Relaxed structures from a DFT study of the aqueous cleavage of the Ge-O bond of Ge(OH)3-OSiH3 (a cluster model of SiGe's oxide) by two HF; 3 further explicit waters, its parts already together

They can include metastable forms and fragments. Learned potentials proposed many of the starting structures.

The reactants' complex (2 F, 1 Ge, 14 H, 7 O and 1 Si atoms, singlet), relaxed in B3LYP-D4 in a continuum of water:
25
pbc="F F F"
O -0.695 -0.962 0.988
Ge 0.354 0.449 1.341
O 0.76 1.158 -0.227
O -0.406 1.568 2.471
O 1.845 -0.093 2.091
Si 2.856 -1.402 1.975
F -1.396 2.369 -1.103
F -2.278 2.923 0.973
O 1.414 -0.786 -2.059
O -0.963 -1.587 -1.53
O -2.357 0.324 -2.427
H -0.951 -1.448 -0.532
H -0.019 1.64 -0.624
H -1.126 2.079 2.033
H 4.132 -1.019 2.618
H 3.082 -1.749 0.551
H 2.262 -2.566 2.676
H -1.908 2.69 0.025
H 1.336 -0.03 -1.427
H 2.103 -1.36 -1.685
H -1.118 -1.366 1.764
H -0.001 -1.362 -1.819
H -3.303 0.228 -2.232
H -2.056 1.131 -1.929
H -1.568 -0.828 -1.913

The products' complex (2 F, 1 Ge, 14 H, 7 O and 1 Si atoms, singlet), relaxed in B3LYP-D4 in a continuum of water:
25
pbc="F F F"
O -0.488 1.754 0.053
Ge -0.706 1.011 1.687
O -1.399 1.944 3.046
O -0.195 -0.718 1.912
O 1.637 0.789 -1.192
Si 2.993 1.708 -1.482
F 0.975 1.545 2.138
F -2.429 0.415 1.18
O -2.684 -1.301 -0.918
O -0.428 -2.659 -1.488
O 1.307 -1.515 -0.056
H -1.288 1.642 -0.487
H -1.286 -2.203 -1.263
H -3.459 -1.857 -0.744
H 3.999 0.786 -2.052
H 2.682 2.791 -2.447
H 3.503 2.309 -0.225
H -2.364 1.843 3.064
H -2.615 -0.703 -0.14
H 0.78 -1.235 0.769
H -0.966 -1.307 1.859
H -0.553 -3.59 -1.248
H 0.619 -2.024 -0.657
H 1.527 -0.647 -0.537
H 0.836 1.221 -0.773

An intermediate (2 F, 1 Ge, 14 H, 7 O and 1 Si atoms, singlet), relaxed in B3LYP-D4 in a continuum of water:
25
pbc="F F F"
O -1.488 -0.159 -0.453
Ge 0.033 -0.126 -1.416
O 0.602 1.373 -2.204
O 0.997 0.517 0.182
O 1.063 -1.578 -1.33
Si 1.133 -2.934 -2.27
F -0.838 -0.714 -2.938
F -1.299 0.065 3.518
O -1.913 1.43 1.663
O 0.861 -1.026 2.274
O 0.316 2.952 1.083
H -2.242 -0.419 -1.007
H 0.261 1.42 -3.112
H 0.77 1.439 0.487
H -0.159 -3.663 -2.271
H 1.513 -2.61 -3.667
H 2.178 -3.799 -1.672
H -1.583 0.681 2.711
H 0.081 -0.725 2.792
H -1.201 2.101 1.544
H -1.82 0.844 0.864
H 0.657 -1.938 2.013
H 0.942 -0.094 0.99
H 0.257 3.663 0.424
H 0.877 3.302 1.794

An intermediate (2 F, 1 Ge, 14 H, 7 O and 1 Si atoms, singlet), relaxed in B3LYP-D4 in a continuum of water:
25
pbc="F F F"
O -1.553 0.098 0.796
Ge 0.191 0.555 0.896
O -0.139 2.043 -0.27
O 1.388 -0.193 -0.254
O 0.808 1.666 2.156
Si 1.377 1.358 3.677
F 0.436 -0.908 1.989
F -0.697 1.693 -2.543
O 0.269 -2.142 -1.571
O -0.563 -0.781 -3.561
O -1.848 -2.424 -0.176
H -2.057 0.746 0.279
H 0.527 2.744 -0.184
H 1.616 0.433 -0.961
H 1.757 2.673 4.248
H 2.575 0.483 3.649
H 0.339 0.741 4.538
H -1.77 -3.066 0.547
H -0.43 1.849 -1.513
H -0.052 -1.638 -2.415
H 0.782 -1.445 -1.038
H 0.053 -0.762 -4.31
H -0.599 0.147 -3.222
H -1.835 -1.531 0.256
H -0.578 -2.34 -1.012

An intermediate (2 F, 1 Ge, 14 H, 7 O and 1 Si atoms, singlet), relaxed in B3LYP-D4 in a continuum of water:
25
pbc="F F F"
O -1.428 -1.202 0.854
Ge -0.11 -0.27 1.631
O -0.432 0.892 2.95
O 1.532 -0.299 0.896
O -0.494 1.283 0.397
Si -0.02 2.888 0.573
F 0.255 -1.665 2.76
F -1.943 0.483 -1.334
O -0.557 -3.054 -1.003
O -0.323 -0.976 -2.52
O 1.906 0.008 -1.765
H -1.867 -0.704 0.134
H -0.254 0.483 3.813
H 2.075 -0.998 1.294
H -0.995 3.625 1.406
H 0.021 3.463 -0.791
H 1.317 2.899 1.197
H 1.815 -0.051 -0.778
H -1.136 1.009 -0.412
H -0.377 -1.852 -1.991
H -0.828 -2.54 -0.204
H 0.589 -0.556 -2.273
H -1.032 -0.361 -2.096
H 1.989 0.954 -1.965
H 0.294 -3.46 -0.774

An intermediate (2 F, 1 Ge, 14 H, 7 O and 1 Si atoms, singlet), relaxed in B3LYP-D4 in a continuum of water:
25
pbc="F F F"
O -1.891 0.062 -0.069
Ge -0.427 -0.992 -0.551
O 0.059 0.218 -1.839
O -1.13 -2.283 1.04
O 0.945 -2.182 -0.815
Si 2.392 -2.345 -0.065
F 0.561 -0.235 0.855
F -1.51 -2.048 -1.576
O 0.308 2.053 2.224
O -1.532 2.481 0.45
O -0.229 2.871 -1.723
H -1.734 1.46 0.269
H 0.856 -0.084 -2.3
H -1.047 2.771 -0.407
H 2.249 -2.67 1.379
H 3.098 -3.475 -0.724
H 3.243 -1.132 -0.192
H -0.644 -2.144 1.871
H 1.111 2.591 2.136
H -0.094 1.89 -1.853
H -2.473 -0.398 0.553
H 0.519 1.193 1.794
H -0.825 2.462 1.181
H -1.035 -3.229 0.833
H -0.771 3.164 -2.472

An intermediate (2 F, 1 Ge, 14 H, 7 O and 1 Si atoms, singlet), relaxed in B3LYP-D4 in a continuum of water:
25
pbc="F F F"
O 1.282 1.857 -1.715
Ge 0.808 0.099 -1.552
O 0.294 -1.599 -1.074
O 2.038 -0.051 0.056
O -0.595 0.867 -0.319
Si -0.649 2.435 0.316
F 2.189 -0.469 -2.604
F -0.394 0.13 -2.929
O -0.724 -2.364 1.262
O 1.039 -0.629 2.372
O -2.564 -0.582 0.39
H -0.289 -2.19 0.381
H -0.309 -1.94 -1.753
H 2.577 0.75 0.163
H -0.953 3.42 -0.741
H 0.622 2.737 0.999
H -1.757 2.395 1.298
H 0.348 -1.298 2.139
H -0.73 -3.325 1.388
H -1.39 0.25 -0.079
H 2.141 1.936 -2.157
H -3.071 -0.924 -0.363
H 0.561 0.11 2.778
H 1.624 -0.248 0.97
H -2.098 -1.365 0.774
